Relaxed point defects in In2GeTe (I-42d)

Each is one defect in a periodic cell, named by the atoms that it adds and removes. Nearby atoms may have rearranged, and its site needn't be the most stable one. Unless it was free, the lattice is the bulk crystal's, which may come from another functional.

One interstitial Ge atom (Ge13In24Te12, charge -3, atomic moments summing to 0.5 μB), loosely relaxed in r2SCAN+rVV10:
49
Lattice="3.1791 -9.5372 -6.3735 3.1791 9.5372 -6.3735 9.5372 -3.1791 6.3735" pbc="T T T"
Ge 6.437 -3.288 -9.745
Ge 6.244 3.225 -9.554
In 8.004 -1.92 -8.14
In 4.918 -4.377 -7.917
In 4.697 1.844 -7.897
Te 6.42 -0.115 -6.469
Te 6.377 -6.395 -6.394
Ge 9.471 -3.166 -6.394
Te 12.648 -0.043 -6.417
Ge 9.366 3.054 -6.447
Te 6.277 6.336 -6.447
Ge 3.253 -3.158 -6.336
Ge 3.15 2.255 -5.727
In 14.577 -4.875 -4.926
In 4.444 4.48 -4.942
In 4.388 -7.91 -4.787
In 10.767 -1.574 -4.778
In 4.481 -1.511 -4.752
In 8.011 -4.573 -4.724
In 8.251 1.43 -4.744
Ge 3.274 0.489 -3.617
Te 6.368 -9.481 -3.27
Ge 9.413 -6.196 -3.252
Te 12.765 -3.213 -3.315
Te 6.513 3.219 -3.18
Te 6.305 -2.983 -3.097
Ge 9.805 0.123 -3.072
Te 12.238 -8.901 -2.802
In 1.784 -1.01 -1.827
In 11.283 -5.189 -1.749
In 4.757 -4.979 -1.685
In 4.866 1.331 -1.733
In 7.963 -7.629 -1.587
In 11.808 1.097 -1.553
In 7.998 5.114 -1.516
In 8.773 -0.815 -0.849
Te 9.274 -3.631 -0.354
Ge 6.344 -0.129 -0.142
Ge 0.06 -0.022 -0.075
Te 9.503 3.148 -0.132
Ge 10.482 0.298 1.012
In 7.301 1.759 1.399
In 11.313 -7.929 1.516
In 7.47 -4.904 1.541
In 4.978 -1.629 1.495
In 10.05 -2.312 2.19
Te 9.617 -6.16 3.119
Ge 6.317 -3.162 3.126
In 8.113 -1.921 4.567

One interstitial Ge atom (Ge13In24Te12, charge -5, atomic moments summing to 0.5 μB), loosely relaxed in r2SCAN+rVV10:
49
Lattice="3.1791 -9.5372 -6.3735 3.1791 9.5372 -6.3735 9.5372 -3.1791 6.3735" pbc="T T T"
Ge 6.4 -3.321 -9.825
In 7.892 -1.901 -8.172
In 4.853 -4.42 -8.019
In 4.549 2.088 -8.027
Te 6.357 -0.03 -6.575
Te 6.356 -6.413 -6.447
Ge 3.264 -3.145 -6.365
Ge 9.354 -3.145 -6.424
Te 12.594 -0.064 -6.368
Ge 9.38 3.099 -6.446
Te 6.32 6.294 -6.424
Ge 3.301 2.074 -5.632
In 4.392 -7.943 -4.855
In 14.513 -4.848 -4.93
In 4.51 4.394 -4.931
In 10.686 -1.577 -4.813
In 4.531 -1.507 -4.811
In 8.216 1.434 -4.806
In 7.974 -4.585 -4.727
Ge 3.33 0.412 -3.568
Te 6.361 -9.504 -3.286
Te 12.698 -3.177 -3.314
Ge 3.137 -6.307 -3.249
Ge 9.355 -6.206 -3.242
Ge 9.47 6.339 -3.212
Te 6.339 -2.925 -3.089
Ge 9.682 0.079 -3.121
Te 6.529 3.177 -3.118
Te 11.913 -8.749 -2.505
In 1.84 -1.083 -1.766
In 11.222 -5.172 -1.729
In 4.793 -4.963 -1.727
In 4.906 1.288 -1.677
In 11.789 0.859 -1.648
In 7.95 -7.664 -1.549
In 7.923 5.148 -1.482
In 8.858 -0.765 -0.783
Te 9.382 -3.574 -0.164
Ge 6.411 -0.119 -0.07
Te 9.411 3.206 -0.098
Ge 10.759 0.369 0.903
In 11.302 -7.904 1.51
In 5.021 -1.649 1.509
In 7.39 1.748 1.485
In 7.502 -4.911 1.584
In 10.267 -2.035 2.221
Te 9.592 -6.21 3.193
In 8.316 -2.024 4.319
Ge 9.569 -3.242 6.269

One interstitial In atom (Ge12In25Te12, charge +3), relaxed in r2SCAN+rVV10:
49
Lattice="3.1791 -9.5372 -6.3735 3.1791 9.5372 -6.3735 9.5372 -3.1791 6.3735" pbc="T T T"
Ge 6.489 -3.283 -9.563
Te 9.476 -0.005 -9.557
In 4.736 1.814 -8.087
In 7.882 -1.708 -7.855
In 4.828 -4.542 -7.833
Ge 3.188 -3.154 -6.383
Ge 9.429 -3.196 -6.379
Te 12.7 -0.003 -6.362
Te 6.364 -6.421 -6.312
Te 6.277 0.094 -6.329
Ge 3.202 3.246 -6.346
In 8.181 -4.792 -4.754
In 14.654 -4.691 -4.776
In 4.517 -1.631 -4.76
In 10.841 -1.621 -4.846
In 8.3 1.577 -4.779
In 4.824 4.736 -4.805
In 4.44 -7.9 -4.7
Ge 9.511 -6.361 -3.179
Ge 3.147 -6.254 -3.153
Te 6.358 -3.198 -3.178
Te 12.676 -3.229 -3.212
Ge 9.527 -0.098 -3.212
Ge 3.226 -0.049 -3.166
Te 6.418 3.09 -3.145
In 11.138 1.332 -1.766
In 7.789 5.193 -1.735
In 7.928 -7.707 -1.61
In 11.11 -5.085 -1.598
In 4.802 -5.046 -1.557
In 7.941 -1.353 -1.586
In 1.595 -1.325 -1.604
In 4.753 1.29 -1.559
In 10.986 -11.536 -1.443
Te 9.487 3.266 -0.119
Ge 6.39 -6.37 -0.009
Te 9.556 -3.193 -0.031
Te 3.269 -3.118 -0.032
Ge 0.088 0.043 0.001
Ge 6.371 -0.017 -0.021
In 11.388 -7.927 1.557
In 7.692 -4.769 1.559
In 11.43 -1.721 1.588
In 5.055 -1.531 1.633
In 7.58 1.613 1.566
In 11.176 1.62 1.592
Ge 6.374 -3.181 3.139
Te 9.558 -6.315 3.156
Te 9.474 -0.067 3.231

One interstitial In atom (Ge12In25Te12, charge +1), relaxed in r2SCAN+rVV10:
49
Lattice="3.1791 -9.5372 -6.3735 3.1791 9.5372 -6.3735 9.5372 -3.1791 6.3735" pbc="T T T"
Ge 6.377 -3.157 -9.581
Ge 6.281 3.119 -9.544
In 4.842 -4.462 -7.95
In 7.948 -1.856 -7.981
In 4.691 1.809 -7.955
Ge 3.18 -9.527 -6.362
Te 6.363 -6.401 -6.384
Ge 9.525 -3.157 -6.383
Te 6.347 -0.004 -6.375
Te 12.71 -0.014 -6.376
Te 6.37 6.347 -6.355
Ge 9.514 3.161 -6.344
In 4.477 -7.952 -4.756
In 8.195 -4.769 -4.84
In 14.576 -4.759 -4.778
In 4.489 -1.624 -4.828
In 10.829 -1.583 -4.78
In 8.196 1.58 -4.753
In 4.489 4.785 -4.789
In 10.714 -7.838 -4.609
Te 6.22 -3.345 -3.26
Te 6.353 -9.53 -3.194
Te 12.672 -3.209 -3.201
Ge 9.534 0.004 -3.167
Te 6.363 3.227 -3.187
Ge 9.39 -6.25 -3.084
Ge 3.385 -0.092 -3.06
In 7.773 -1.469 -1.81
In 11.314 1.495 -1.835
In 11.125 -11.429 -1.591
In 11.136 -5.067 -1.582
In 7.948 5.091 -1.592
In 7.894 -7.713 -1.543
In 4.675 -5.153 -1.542
In 1.647 -1.273 -1.525
In 4.91 1.361 -1.541
Ge 12.72 -6.396 -0.026
Te 9.581 -3.193 0.015
Ge 6.46 -0.026 0.04
Ge 12.668 0.043 -0.018
Te 9.532 3.214 -0.008
In 9.569 -0.005 0.091
In 7.647 -4.723 1.539
In 11.433 -7.991 1.561
In 5.039 -1.583 1.601
In 11.632 -1.666 1.766
Te 9.673 -6.193 3.048
Ge 6.363 -3.169 3.175
Te 9.577 0.016 3.278

Te in place of one In atom (Ge12In23Te13, charge +1), relaxed in r2SCAN+rVV10:
48
Lattice="3.1791 -9.5372 -6.3735 3.1791 9.5372 -6.3735 9.5372 -3.1791 6.3735" pbc="T T T"
Ge 6.372 -3.127 -9.631
Ge 6.3 3.093 -9.611
Te 9.57 -0.372 -9.298
In 4.587 -4.306 -8.184
In 4.771 1.701 -7.961
In 7.899 -2.125 -7.783
Te 6.36 -6.032 -6.699
Ge 3.188 -9.38 -6.364
Ge 3.262 3.19 -6.429
Te 6.395 -0.06 -6.341
Te 12.694 -0.051 -6.309
Ge 9.592 -3.312 -6.239
Te 4.817 -7.881 -4.793
In 4.469 -1.585 -4.782
In 8.201 1.637 -4.761
In 4.519 4.799 -4.815
In 8.185 -4.858 -4.705
In 14.612 -4.61 -4.71
In 10.776 -1.578 -4.717
Ge 9.445 -6.507 -3.155
Te 6.33 -3.18 -3.203
Ge 3.173 0.029 -3.213
Ge 9.49 0.049 -3.156
Te 6.371 3.254 -3.171
Te 12.615 -3.224 -3.148
In 11.137 -11.277 -1.643
In 7.871 -7.829 -1.555
In 4.788 -5.095 -1.641
In 10.938 -5.07 -1.566
In 7.855 -1.252 -1.587
In 11.174 1.314 -1.62
In 4.732 1.39 -1.639
In 1.655 -1.257 -1.532
In 8.015 5.053 -1.538
Ge 6.368 -6.368 -0.007
Ge 12.653 -6.286 -0.039
Te 3.243 -3.189 -0.019
Te 9.479 -3.115 -0.014
Ge 6.276 0.081 0.005
Te 9.664 3.223 0.023
In 11.424 -7.966 1.512
In 11.441 -1.578 1.525
In 7.686 1.659 1.523
In 7.74 -4.815 1.592
In 5.123 -1.616 1.634
Te 9.523 0.032 3.072
Te 9.633 -6.346 3.22
Ge 6.446 -3.236 3.207

In in place of one Te atom (Ge12In25Te11, charge +3), relaxed in r2SCAN+rVV10:
48
Lattice="3.1791 -9.5372 -6.3735 3.1791 9.5372 -6.3735 9.5372 -3.1791 6.3735" pbc="T T T"
Ge 6.268 -3.171 -9.577
In 8.191 -2.065 -8.202
In 4.685 2.04 -8.103
In 4.829 -4.648 -7.952
In 5.258 -1.026 -7.408
Ge 3.259 -3.177 -6.449
Te 6.42 -6.388 -6.339
Ge 9.556 -3.169 -6.318
Ge 3.16 3.156 -6.324
In 14.551 -4.744 -4.867
In 10.824 -1.414 -4.894
In 4.496 -7.963 -4.83
In 4.518 4.793 -4.819
In 8.226 -4.759 -4.741
In 4.272 -1.787 -4.452
In 8.396 1.805 -4.537
Te 12.659 -3.123 -3.267
Te 6.352 -9.497 -3.203
Ge 9.55 -6.364 -3.192
Ge 3.256 -6.326 -3.245
Ge 9.516 6.358 -3.193
Te 6.365 -3.203 -3.126
Ge 9.511 -0.042 -3.134
Ge 3.145 0.095 -3.133
Te 6.31 3.231 -3.146
In 11.142 -11.433 -1.641
In 7.964 -7.662 -1.591
In 11.116 -5.023 -1.62
In 1.587 -1.351 -1.59
In 4.823 1.293 -1.553
In 11.146 1.316 -1.613
In 7.972 5.051 -1.567
In 4.738 -5.046 -1.536
In 7.93 -1.339 -1.531
Te 9.589 -9.513 -0.065
Ge 6.359 -6.365 -0.019
Te 3.185 -3.163 0.013
Te 9.541 -3.205 -0.003
Ge 6.383 -0.001 0.038
Te 9.542 3.159 -0.024
In 11.372 -7.925 1.592
In 7.649 -4.747 1.586
In 5.049 -1.573 1.611
In 11.331 -1.609 1.589
In 7.689 1.612 1.588
Te 9.528 -6.347 3.163
Te 9.528 0.004 3.174
Ge 9.552 -3.172 6.332

In in place of one Te atom (Ge12In25Te11, charge -3), relaxed in r2SCAN+rVV10:
48
Lattice="3.1791 -9.5372 -6.3735 3.1791 9.5372 -6.3735 9.5372 -3.1791 6.3735" pbc="T T T"
Ge 6.446 -3.215 -9.534
Ge 6.234 3.179 -9.532
In 4.728 -4.443 -7.986
In 7.843 -1.751 -7.856
In 4.833 1.688 -7.869
Ge 9.512 -3.207 -6.473
Te 6.316 -6.388 -6.404
In 6.348 -0.014 -6.421
Te 12.667 -0.036 -6.397
Te 6.351 6.325 -6.388
Ge 15.848 -3.198 -6.31
Ge 9.522 3.145 -6.307
In 4.621 -1.492 -4.929
In 8.042 1.476 -4.912
In 8.212 -4.769 -4.831
In 10.748 -1.635 -4.801
In 4.447 4.7 -4.796
In 4.439 -7.919 -4.735
In 14.572 -4.817 -4.69
Ge 9.533 0.089 -3.263
Te 6.359 -9.562 -3.242
Ge 9.489 -6.383 -3.217
Te 6.32 -3.228 -3.199
Te 12.651 -3.17 -3.235
Ge 3.137 -0.118 -3.237
Te 6.355 3.182 -3.17
Te 12.698 3.185 -3.19
In 11.131 -5.084 -1.652
In 7.97 -1.31 -1.702
In 4.713 1.269 -1.668
In 11.108 -11.433 -1.584
In 7.89 -7.674 -1.601
In 4.787 -5.132 -1.617
In 1.547 -1.299 -1.552
In 11.11 1.288 -1.594
In 7.957 5.019 -1.607
Te 9.568 -3.156 -0.053
Ge 6.349 -0.035 -0.086
Ge 12.737 -0.015 -0.096
Ge 12.684 -6.327 0.019
Te 9.533 3.158 0.024
In 11.391 -7.953 1.547
In 7.707 -4.747 1.529
In 5.041 -1.597 1.553
In 11.462 -1.574 1.579
In 7.614 1.556 1.556
Ge 6.365 -3.197 3.15
Te 9.503 -0.018 3.168

In in place of one Ge atom (Ge11In25Te12, charge -1), relaxed in r2SCAN+rVV10:
48
Lattice="3.1791 -9.5372 -6.3735 3.1791 9.5372 -6.3735 9.5372 -3.1791 6.3735" pbc="T T T"
Ge 6.323 -3.215 -9.528
Te 9.585 -0.001 -9.493
In 7.957 -1.897 -7.986
In 4.781 1.896 -7.969
In 4.782 -4.545 -7.928
In 3.184 -9.529 -6.372
Ge 3.19 -3.199 -6.372
Ge 9.562 -3.165 -6.376
Te 6.395 0.011 -6.414
Te 6.353 6.33 -6.382
Te 6.425 -6.355 -6.342
In 8.257 -4.744 -4.77
In 4.531 -1.574 -4.84
In 10.861 -1.573 -4.782
In 8.231 1.594 -4.774
In 4.47 4.779 -4.775
In 4.573 -7.918 -4.704
In 14.507 -4.805 -4.716
Ge 9.539 -6.363 -3.186
Ge 3.217 -6.33 -3.16
Te 6.355 -3.174 -3.191
Ge 3.203 -0.033 -3.243
Ge 9.532 -0.007 -3.185
Te 6.352 3.188 -3.193
Te 12.669 -3.163 -3.122
In 11.097 -11.332 -1.661
In 1.612 -1.38 -1.672
In 7.956 -7.652 -1.562
In 11.128 -5.069 -1.58
In 4.772 -5.033 -1.557
In 7.937 -1.313 -1.588
In 4.757 1.297 -1.626
In 11.126 1.313 -1.602
In 7.962 5.056 -1.604
Te 9.525 -9.5 0.004
Ge 6.362 -6.347 0.009
Te 9.525 -3.193 -0.003
Ge 6.326 -0.013 -0.013
Ge 12.714 0.005 -0.005
Te 9.499 3.151 -0.016
In 11.417 -7.967 1.604
In 7.641 -4.748 1.601
In 4.994 -1.6 1.567
In 11.406 -1.598 1.582
In 7.637 1.59 1.559
Te 9.513 -6.395 3.121
Te 9.533 0.049 3.118
Ge 6.329 -3.141 3.156

Te in place of one Ge atom (Ge31In64Te33, charge +2), relaxed in r2SCAN+rVV10:
128
Lattice="12.7163 12.7163 0 -12.7163 12.7163 0 0 12.7163 12.747" pbc="T T T"
Ge -6.358 6.358 0.002
Ge 0.003 6.39 0.001
Te -3.173 9.53 0.004
Ge -6.321 12.714 0.003
Ge 0 12.716 0
Te 3.183 15.889 0.001
Te 9.529 15.905 0.028
Te 3.19 22.229 0.017
Te 0.001 25.423 0.001
In -1.311 4.821 1.587
In -5.045 7.951 1.583
In 1.323 7.963 1.601
In -7.628 11.125 1.579
In -1.306 11.129 1.592
In 5.034 11.119 1.599
In -5.031 14.311 1.602
In 1.31 14.304 1.589
In 7.624 14.306 1.578
In -7.65 17.502 1.618
In -1.321 17.468 1.603
In 5.045 17.481 1.584
In -5.059 20.648 1.614
In 1.313 20.61 1.577
In -11.232 14.498 1.782
In -1.485 23.655 1.788
Ge -6.354 9.531 3.187
Ge 0 9.542 3.186
Ge 6.354 9.538 3.186
Te -3.174 12.71 3.189
Te 3.178 12.711 3.185
Te 9.509 12.733 3.197
Ge -6.349 15.894 3.189
Ge 0.005 15.891 3.185
Ge 6.357 15.905 3.188
Ge 12.637 15.953 3.244
Te -9.54 19.068 3.19
Te -3.174 19.068 3.19
Te 3.186 19.071 3.183
Te 9.528 19.071 3.188
Ge 0.081 22.192 3.239
Te 3.203 25.407 3.189
In -1.585 8.226 4.772
In -4.762 10.849 4.767
In 1.6 10.84 4.768
In -7.926 14.598 4.799
In -1.593 14.59 4.771
In 4.766 14.578 4.77
In -11.119 17.226 4.803
In -4.767 17.205 4.784
In 1.59 17.204 4.767
In 7.947 17.205 4.779
In -7.941 20.938 4.786
In -1.591 20.917 4.805
In 4.773 20.943 4.78
In -4.785 23.539 4.799
In 1.604 23.583 4.826
In -1.598 27.276 4.835
Ge 3.181 9.541 6.369
Te 0.009 12.711 6.357
Te 6.369 12.721 6.367
Ge -3.179 15.891 6.372
Ge 3.19 15.913 6.359
Ge 9.524 15.906 6.386
Te -6.353 19.067 6.374
Te 0.015 19.059 6.378
Te 6.362 19.07 6.371
Ge 3.191 22.246 6.385
Ge 9.53 22.241 6.36
Ge -3.174 22.253 6.379
Te 0.002 25.422 6.389
Te 6.356 25.412 6.366
Ge 3.178 28.609 6.376
Te -0.004 31.791 6.381
In -1.837 11.111 7.913
In -4.51 14.303 7.943
In 1.85 14.321 7.916
In -1.887 17.503 7.948
In -10.822 20.645 7.948
In -8.201 23.838 7.944
In -8.219 17.482 7.962
In 4.492 17.491 7.964
In -4.492 20.662 7.964
In 1.863 20.669 7.976
In 8.227 20.663 7.966
In -1.873 23.836 7.979
In 4.49 23.843 7.975
In -4.487 27.021 7.977
In 1.875 27.027 7.976
In -1.86 30.197 7.976
Ge 3.247 12.803 9.504
Ge 9.488 25.35 9.505
Te 0.025 15.914 9.554
Te 6.361 15.902 9.558
Ge -9.533 19.066 9.557
Ge -3.175 19.081 9.561
Ge 3.19 19.081 9.556
Ge 9.533 19.074 9.556
Te 0 22.25 9.562
Te 6.359 22.239 9.562
Te -6.357 22.253 9.559
Ge -3.172 25.437 9.562
Ge 3.177 25.429 9.56
Te 0 28.602 9.559
Te 6.362 28.596 9.558
Te -0.013 34.934 9.557
In -1.776 14.2 10.964
In -10.935 23.957 10.959
In -4.783 17.775 11.132
In -7.929 20.368 11.13
In -1.593 20.395 11.149
In -4.748 24.111 11.148
In 4.754 26.749 11.144
In 1.601 30.463 11.145
In 1.596 17.807 11.167
In 4.768 20.386 11.162
In 1.59 24.123 11.157
In 7.9 24.118 11.163
In -7.885 26.745 11.163
In -1.585 26.739 11.156
In -4.759 30.479 11.164
In -1.584 33.053 11.166
Te 3.206 15.898 12.719
Ge 6.36 19.075 12.745
Te 3.183 22.248 12.744
Te 9.528 22.234 12.726
Ge 6.325 25.431 12.745
Te -3.176 28.604 12.745
Ge 0 31.75 12.746

Ge in place of one Te atom (Ge33In64Te31, charge -2), relaxed in r2SCAN+rVV10:
128
Lattice="12.7163 12.7163 0 -12.7163 12.7163 0 0 12.7163 12.747" pbc="T T T"
Te -3.178 3.177 0.001
Ge -0.008 6.356 0.001
Ge 6.355 6.356 0
Te -9.541 15.887 0.006
Ge 0.003 19.081 0.002
Te -3.172 22.248 0.002
Te 3.181 22.251 0.003
Ge -0.003 25.437 0.041
In -1.292 4.76 1.612
In 1.316 7.943 1.591
In -5.051 7.959 1.591
In -1.295 11.137 1.572
In 5.054 11.122 1.592
In -7.684 11.156 1.609
In -11.424 14.332 1.649
In -5.056 14.314 1.586
In 1.293 14.302 1.571
In 7.678 14.291 1.603
In -7.671 17.486 1.598
In -1.317 17.491 1.591
In 5.046 17.483 1.593
In -5.049 20.663 1.593
In 1.287 20.683 1.61
In -1.298 23.824 1.646
Te -3.184 6.362 3.181
Ge -6.368 9.544 3.184
Ge -0.002 9.54 3.181
Te -3.178 12.71 3.181
Te 3.173 12.716 3.18
Te 9.537 12.718 3.192
Ge -6.366 15.891 3.194
Ge 0.003 15.898 3.182
Ge 6.363 15.898 3.185
Te -9.548 19.061 3.197
Te -3.181 19.072 3.191
Te 3.177 19.069 3.182
Ge -6.352 22.255 3.194
Ge 0.07 22.286 3.249
Te 3.159 25.413 3.202
Ge -0.082 28.587 3.251
In -1.582 8.221 4.785
In 1.593 10.844 4.774
In -4.78 10.852 4.782
In -7.989 14.598 4.777
In -1.593 14.589 4.775
In 4.778 14.581 4.785
In -11.121 17.144 4.785
In -4.776 17.209 4.778
In 1.582 17.215 4.785
In 7.967 17.189 4.787
In -7.946 20.938 4.779
In -1.604 20.999 4.781
In 4.742 20.969 4.79
In -4.735 23.547 4.779
In 1.415 23.766 4.956
In -1.425 27.095 4.955
Ge 3.117 22.295 6.318
Ge -3.123 28.584 6.308
Ge -3.183 9.538 6.369
Ge 3.179 9.539 6.376
Te 0.002 12.712 6.372
Ge -3.184 15.897 6.375
Ge 3.178 15.899 6.37
Te -6.357 19.071 6.383
Te 0.001 19.083 6.373
Te 6.36 19.074 6.362
Ge -3.144 22.315 6.429
Te -6.344 25.431 6.37
Ge 0.002 25.441 6.372
Te 6.348 25.428 6.371
Ge 3.137 28.551 6.433
Te 0.004 31.777 6.372
In -1.662 24.012 7.786
In 1.666 26.845 7.795
In -1.873 11.126 7.967
In -4.501 14.301 7.96
In 1.872 14.311 7.972
In -8.253 17.464 7.951
In -1.865 17.496 7.958
In 4.496 17.49 7.965
In -10.853 20.658 7.963
In -4.466 20.689 7.955
In 1.885 20.703 7.97
In 8.223 20.66 7.967
In 4.439 23.832 7.961
In -8.218 23.854 7.958
In -4.431 27.04 7.958
In -1.88 30.167 7.962
Ge 9.543 19.067 9.55
Ge -3.145 25.363 9.488
Ge 3.158 25.504 9.498
Te 0.014 28.599 9.542
Ge -3.178 12.722 9.562
Te -6.358 15.895 9.562
Te -0.005 15.889 9.564
Ge -3.175 19.084 9.559
Ge 3.178 19.08 9.552
Te -6.363 22.25 9.561
Te 6.356 22.249 9.556
Te -0.008 22.261 9.552
Ge -9.536 25.432 9.564
Te -6.353 28.604 9.551
Ge 3.178 31.786 9.559
Te 0 34.971 9.565
In -7.954 20.386 11.15
In -1.569 20.399 11.138
In -4.751 24.15 11.128
In 1.617 24.136 11.101
In -1.609 26.73 11.094
In 4.755 26.724 11.134
In 1.567 30.47 11.137
In -1.583 14.013 11.171
In -4.763 17.767 11.151
In 1.598 17.77 11.159
In 4.77 20.382 11.15
In -11.133 24.14 11.175
In 7.945 24.119 11.155
In -7.942 26.75 11.153
In -4.769 30.481 11.151
In -1.596 33.094 11.153
Ge -6.36 19.078 12.745
Te -3.177 22.253 12.742
Te 3.182 22.251 12.745
Ge -6.354 25.427 12.741
Ge 0 25.435 12.702
Ge 6.351 25.44 12.743
Te -3.174 28.601 12.739
Te 3.18 28.608 12.742
